Relaxed surfaces of Ca2Os3Zn (P63/mmc)

Miller indices refer to the conventional cell with roughly a = 5.2 Å, c = 8.8 Å. A slab's termination, or an adsorbate's site, needn't be the most stable one. Unless it was free, the lattice is the bulk crystal's, which may come from another functional.

A (0001) slab (8 Ca, 12 Os and 4 Zn atoms), relaxed in RPBE:
24
Lattice="5.32 0 0 0 9.2146 0 0 0 24.1433" pbc="T T F"
Zn 0 9.197 7.497
Ca 2.66 1.619 8.06
Ca 0 6.072 8.113
Os 0 1.536 9.762
Os 1.319 3.842 9.824
Os 4.001 3.842 9.824
Os 2.66 6.154 9.829
Os 1.329 8.432 9.759
Os 3.991 8.432 9.759
Ca 2.66 1.541 11.451
Ca 0 6.135 11.486
Zn 0 0 12.067
Zn 2.66 4.607 12.077
Ca 0 3.066 12.692
Ca 2.66 7.686 12.657
Os 1.341 0.765 14.319
Os 3.979 0.765 14.319
Os 0 7.668 14.314
Os 2.66 3.071 14.381
Os 1.331 5.39 14.384
Os 3.989 5.39 14.384
Ca 2.66 7.75 16.031
Ca 0 2.988 16.084
Zn 2.66 4.625 16.647

A (0001) slab with N added as an adsorbate (16 Ca, 1 N, 24 Os and 8 Zn atoms), relaxed in RPBE with the first 26 atoms held:
49
Lattice="5.32 9.2146 0 -5.32 9.2146 0 0 0 24.1433" pbc="T T F"
Zn 0 9.197 6.247
Zn 0 18.412 6.247
Ca -2.66 10.834 6.81
Ca 2.66 10.834 6.81
Ca 0 6.072 6.863
Ca 0 15.287 6.863
Os 0 1.536 8.512
Os -3.991 8.432 8.509
Os -1.329 8.432 8.509
Os 1.329 8.432 8.509
Os 3.991 8.432 8.509
Os 0 10.751 8.512
Os -1.319 3.842 8.574
Os 1.319 3.842 8.574
Os -2.66 6.154 8.579
Os 2.66 6.154 8.579
Os -1.319 13.057 8.574
Os 1.319 13.057 8.574
Ca 0 6.135 10.236
Ca -2.66 10.756 10.201
Ca 2.66 10.756 10.201
Ca 0 15.35 10.236
Zn 0 0 10.817
Zn -2.66 4.607 10.827
Zn 2.66 4.607 10.827
Zn 0 9.215 10.817
Ca -2.66 7.706 11.407
Ca 2.66 7.686 11.393
Ca 0.02 3.06 11.456
Ca -0.02 12.275 11.456
Os -1.34 5.398 13.141
Os 1.336 5.413 13.138
Os 0.023 7.637 13.059
Os -4.098 9.913 13.083
Os -1.222 9.913 13.083
Os 1.375 9.989 13.068
Os 3.945 9.989 13.068
Os 2.66 12.306 13.149
Os -1.336 14.627 13.138
Os 1.34 14.613 13.141
Os -0.023 16.852 13.059
Os -2.66 12.355 13.19
N -2.66 10.598 14.277
Ca 0 3.005 14.848
Ca -2.66 7.81 14.791
Ca 2.66 7.787 14.797
Ca 0 12.22 14.848
Zn -2.66 4.654 15.393
Zn 2.66 4.714 15.414

A (0001) slab with N added as an adsorbate (16 Ca, 1 N, 24 Os and 8 Zn atoms), relaxed in RPBE with the first 26 atoms held:
49
Lattice="5.32 9.2146 0 -5.32 9.2146 0 0 0 24.1433" pbc="T T F"
Zn 0 9.197 6.247
Zn 0 18.412 6.247
Ca -2.66 10.834 6.81
Ca 2.66 10.834 6.81
Ca 0 6.072 6.863
Ca 0 15.287 6.863
Os 0 1.536 8.512
Os -3.991 8.432 8.509
Os -1.329 8.432 8.509
Os 1.329 8.432 8.509
Os 3.991 8.432 8.509
Os 0 10.751 8.512
Os -1.319 3.842 8.574
Os 1.319 3.842 8.574
Os -2.66 6.154 8.579
Os 2.66 6.154 8.579
Os -1.319 13.057 8.574
Os 1.319 13.057 8.574
Ca 0 6.135 10.236
Ca -2.66 10.756 10.201
Ca 2.66 10.756 10.201
Ca 0 15.35 10.236
Zn 0 0 10.817
Zn -2.66 4.607 10.827
Zn 2.66 4.607 10.827
Zn 0 9.215 10.817
Ca 0 3.063 11.43
Ca -2.645 7.69 11.414
Ca 2.645 7.69 11.414
Ca -0.001 12.266 11.446
Os -1.335 5.355 13.136
Os 1.336 5.356 13.136
Os 0 7.572 13.075
Os -4.007 9.984 13.07
Os -1.424 10.03 13.068
Os 1.424 10.031 13.067
Os 4.006 9.985 13.07
Os -2.683 12.294 13.136
Os 2.682 12.295 13.135
Os -1.323 14.609 13.144
Os 1.322 14.609 13.143
Os 0 16.872 13.075
N 0.002 9.213 14.262
Ca -2.629 7.767 14.785
Ca 2.626 7.768 14.786
Ca -0.001 12.145 14.844
Ca 0 2.986 14.86
Zn -2.645 13.842 15.383
Zn 2.645 13.841 15.382

A (0001) slab with O added as an adsorbate (16 Ca, 1 O, 24 Os and 8 Zn atoms), relaxed in RPBE with the first 26 atoms held:
49
Lattice="5.32 9.2146 0 -5.32 9.2146 0 0 0 24.1433" pbc="T T F"
Zn 0 9.197 6.247
Zn 0 18.412 6.247
Ca -2.66 10.834 6.81
Ca 2.66 10.834 6.81
Ca 0 6.072 6.863
Ca 0 15.287 6.863
Os 0 1.536 8.512
Os -3.991 8.432 8.509
Os -1.329 8.432 8.509
Os 1.329 8.432 8.509
Os 3.991 8.432 8.509
Os 0 10.751 8.512
Os -1.319 3.842 8.574
Os 1.319 3.842 8.574
Os -2.66 6.154 8.579
Os 2.66 6.154 8.579
Os -1.319 13.057 8.574
Os 1.319 13.057 8.574
Ca 0 6.135 10.236
Ca -2.66 10.756 10.201
Ca 2.66 10.756 10.201
Ca 0 15.35 10.236
Zn 0 0 10.817
Zn -2.66 4.607 10.827
Zn 2.66 4.607 10.827
Zn 0 9.215 10.817
Ca -2.66 7.712 11.412
Ca 2.66 7.684 11.392
Ca 0.022 3.056 11.454
Ca -0.022 12.271 11.454
Os -1.336 5.396 13.133
Os 1.332 5.404 13.133
Os 0.015 7.64 13.05
Os -4.105 9.914 13.103
Os -1.215 9.914 13.103
Os 1.37 9.997 13.061
Os 3.95 9.997 13.061
Os 2.66 12.312 13.143
Os -1.332 14.619 13.133
Os 1.336 14.61 13.133
Os -0.015 16.855 13.05
Os -2.66 12.37 13.179
O -2.66 10.614 14.381
Ca -0.032 3.041 14.849
Ca -2.66 7.743 14.783
Ca 2.66 7.778 14.778
Ca 0.032 12.256 14.849
Zn -2.66 4.658 15.405
Zn 2.66 4.692 15.434

A (0001) slab with O added as an adsorbate (16 Ca, 1 O, 24 Os and 8 Zn atoms), relaxed in RPBE with the first 26 atoms held:
49
Lattice="5.32 9.2146 0 -5.32 9.2146 0 0 0 24.1433" pbc="T T F"
Zn 0 9.197 6.247
Zn 0 18.412 6.247
Ca -2.66 10.834 6.81
Ca 2.66 10.834 6.81
Ca 0 6.072 6.863
Ca 0 15.287 6.863
Os 0 1.536 8.512
Os -3.991 8.432 8.509
Os -1.329 8.432 8.509
Os 1.329 8.432 8.509
Os 3.991 8.432 8.509
Os 0 10.751 8.512
Os -1.319 3.842 8.574
Os 1.319 3.842 8.574
Os -2.66 6.154 8.579
Os 2.66 6.154 8.579
Os -1.319 13.057 8.574
Os 1.319 13.057 8.574
Ca 0 6.135 10.236
Ca -2.66 10.756 10.201
Ca 2.66 10.756 10.201
Ca 0 15.35 10.236
Zn 0 0 10.817
Zn -2.66 4.607 10.827
Zn 2.66 4.607 10.827
Zn 0 9.215 10.817
Ca 0 3.044 11.444
Ca -2.682 7.696 11.413
Ca 2.682 7.696 11.413
Ca 0 12.279 11.425
Os -1.325 5.392 13.133
Os 1.325 5.392 13.133
Os 0 7.648 13.062
Os -3.872 10.046 13.091
Os -1.313 9.976 13.063
Os 1.313 9.976 13.063
Os 3.872 10.046 13.091
Os -2.65 12.303 13.122
Os 2.65 12.303 13.122
Os -1.34 14.582 13.124
Os 1.34 14.582 13.124
Os 0 16.768 13.095
O 0 0.006 14.343
Ca 0 3.028 14.844
Ca -2.614 7.731 14.786
Ca 2.614 7.731 14.786
Ca 0 12.204 14.84
Zn -2.662 4.627 15.395
Zn 2.662 4.627 15.395

A (0001) slab (16 Ca, 24 Os and 8 Zn atoms), relaxed in RPBE with the first 26 atoms held:
48
Lattice="5.32 9.2146 0 -5.32 9.2146 0 0 0 24.1433" pbc="T T F"
Zn 0 9.197 6.247
Zn 0 18.412 6.247
Ca -2.66 10.834 6.81
Ca 2.66 10.834 6.81
Ca 0 6.072 6.863
Ca 0 15.287 6.863
Os 0 1.536 8.512
Os -3.991 8.432 8.509
Os -1.329 8.432 8.509
Os 1.329 8.432 8.509
Os 3.991 8.432 8.509
Os 0 10.751 8.512
Os -1.319 3.842 8.574
Os 1.319 3.842 8.574
Os -2.66 6.154 8.579
Os 2.66 6.154 8.579
Os -1.319 13.057 8.574
Os 1.319 13.057 8.574
Ca 0 6.135 10.236
Ca -2.66 10.756 10.201
Ca 2.66 10.756 10.201
Ca 0 15.35 10.236
Zn 0 0 10.817
Zn -2.66 4.607 10.827
Zn 2.66 4.607 10.827
Zn 0 9.215 10.817
Ca 0.001 3.067 11.443
Ca -2.66 7.689 11.411
Ca 2.66 7.688 11.41
Ca -0.001 12.281 11.443
Os -1.334 5.392 13.133
Os 1.336 5.391 13.135
Os 0 7.665 13.069
Os -3.982 9.983 13.072
Os -1.338 9.983 13.072
Os 1.338 9.983 13.072
Os 3.982 9.983 13.072
Os -2.66 12.281 13.134
Os 2.66 12.285 13.133
Os -1.336 14.606 13.135
Os 1.334 14.606 13.133
Os 0 16.88 13.069
Ca 0 2.996 14.837
Ca -2.66 7.752 14.783
Ca 2.66 7.752 14.784
Ca 0 12.211 14.837
Zn -2.66 4.626 15.407
Zn 2.66 4.626 15.408
